Relaxed structures: P42/mnm RuO2(100) on Fm-3m InTe(110)

2 cells of RuO2(100) on 1 of InTe(110), with [010] along [1-10]; the film is strained by −0.4% and −1.9% in the plane and +1.6% along its normal. The learned potential PET-MAD placed the film on the substrate, for up to three pairs of terminations. DFT then relaxed up to 6 Å on each side of the interface, with the rest of the substrate held and the rest of the film rigid, and the same atoms of each slab alone.

The interface (6 In, 24 O, 12 Ru and 6 Te atoms), relaxed in r2SCAN+rVV10:
48
Lattice="4.3823 0 0 0 6.1975 0 0 0 40.32" pbc="T T F"
Te 2.195 6.185 7.447
In 2.19 3.086 7.689
In 0.008 6.189 9.485
Te 4.381 3.087 9.831
Te 2.188 6.195 11.882
In 2.191 3.096 11.967
In 4.364 0.001 13.998
Te 4.348 3.098 14.085
Te 2.049 0.003 16.075
In 2.178 3.114 16.303
Te 4.318 3.098 18.144
In 0.656 0 18.751
O 2.185 1.423 19.662
O 2.184 4.782 19.661
Ru 2.965 3.103 20.524
Ru 2.996 0.004 20.675
O 3.909 1.598 21.392
O 3.91 4.608 21.393
O 1.687 3.102 21.998
O 1.7 0.003 22.082
Ru 0.808 1.567 22.853
Ru 0.808 4.637 22.853
O 4.299 0.004 23.716
O 4.294 3.102 23.727
O 2.11 1.557 24.278
O 2.11 4.649 24.278
Ru 2.981 0.004 25.132
Ru 2.977 3.103 25.14
O 3.828 1.553 26.025
O 3.828 4.652 26.025
O 1.635 0.007 26.501
O 1.635 3.106 26.501
Ru 0.8 1.546 27.4
Ru 0.8 4.645 27.4
O 4.329 3.096 28.27
O 4.329 6.195 28.27
O 2.139 1.549 28.8
O 2.139 4.648 28.8
Ru 3.004 0 29.678
Ru 3.004 3.099 29.678
O 3.873 1.549 30.545
O 3.873 4.648 30.545
O 1.704 3.097 31.108
O 1.704 6.195 31.108
Ru 0.734 1.544 31.956
Ru 0.734 4.643 31.956
O 0.151 3.094 32.877
O 0.151 6.192 32.877

The slab of Fm-3m InTe(110) alone (6 In and 6 Te atoms), relaxed in r2SCAN+rVV10:
12
Lattice="4.3823 0 0 0 6.1975 0 0 0 25.6" pbc="T T F"
Te 2.195 6.185 7.253
In 2.19 3.086 7.495
In 0.008 6.189 9.291
Te 4.381 3.087 9.637
Te 2.188 6.195 11.688
In 2.191 3.096 11.773
In 4.381 6.197 13.758
Te 0 3.099 13.938
Te 2.192 0.002 15.958
In 2.196 3.101 16.278
In 0.003 0.003 18.095
Te 0.005 3.102 18.287

The strained slab of P42/mnm RuO2(100) alone (24 O and 12 Ru atoms), relaxed in r2SCAN+rVV10:
36
Lattice="4.3823 0 0 0 6.1975 0 0 0 26.88" pbc="T T F"
O 2.379 1.556 6.804
O 2.379 4.655 6.804
Ru 2.919 0.007 7.755
Ru 2.919 3.106 7.755
O 3.892 1.556 8.604
O 3.892 4.655 8.604
O 1.674 0.007 9.168
O 1.674 3.106 9.168
Ru 0.807 1.556 10.032
Ru 0.807 4.655 10.032
O 4.311 0.007 10.901
O 4.311 3.106 10.901
O 2.118 1.557 11.438
O 2.118 4.655 11.438
Ru 2.975 0.008 12.312
Ru 2.975 3.107 12.312
O 3.828 1.556 13.199
O 3.828 4.655 13.199
O 1.635 0.01 13.675
O 1.635 3.109 13.675
Ru 0.8 1.55 14.573
Ru 0.8 4.648 14.573
O 4.329 0.001 15.444
O 4.329 3.099 15.444
O 2.139 1.553 15.974
O 2.139 4.651 15.974
Ru 3.004 0.003 16.852
Ru 3.004 3.102 16.852
O 3.873 1.552 17.718
O 3.873 4.651 17.718
O 1.704 0.001 18.281
O 1.704 3.1 18.281
Ru 0.734 1.548 19.13
Ru 0.734 4.646 19.13
O 0.151 3.097 20.051
O 0.151 6.196 20.051
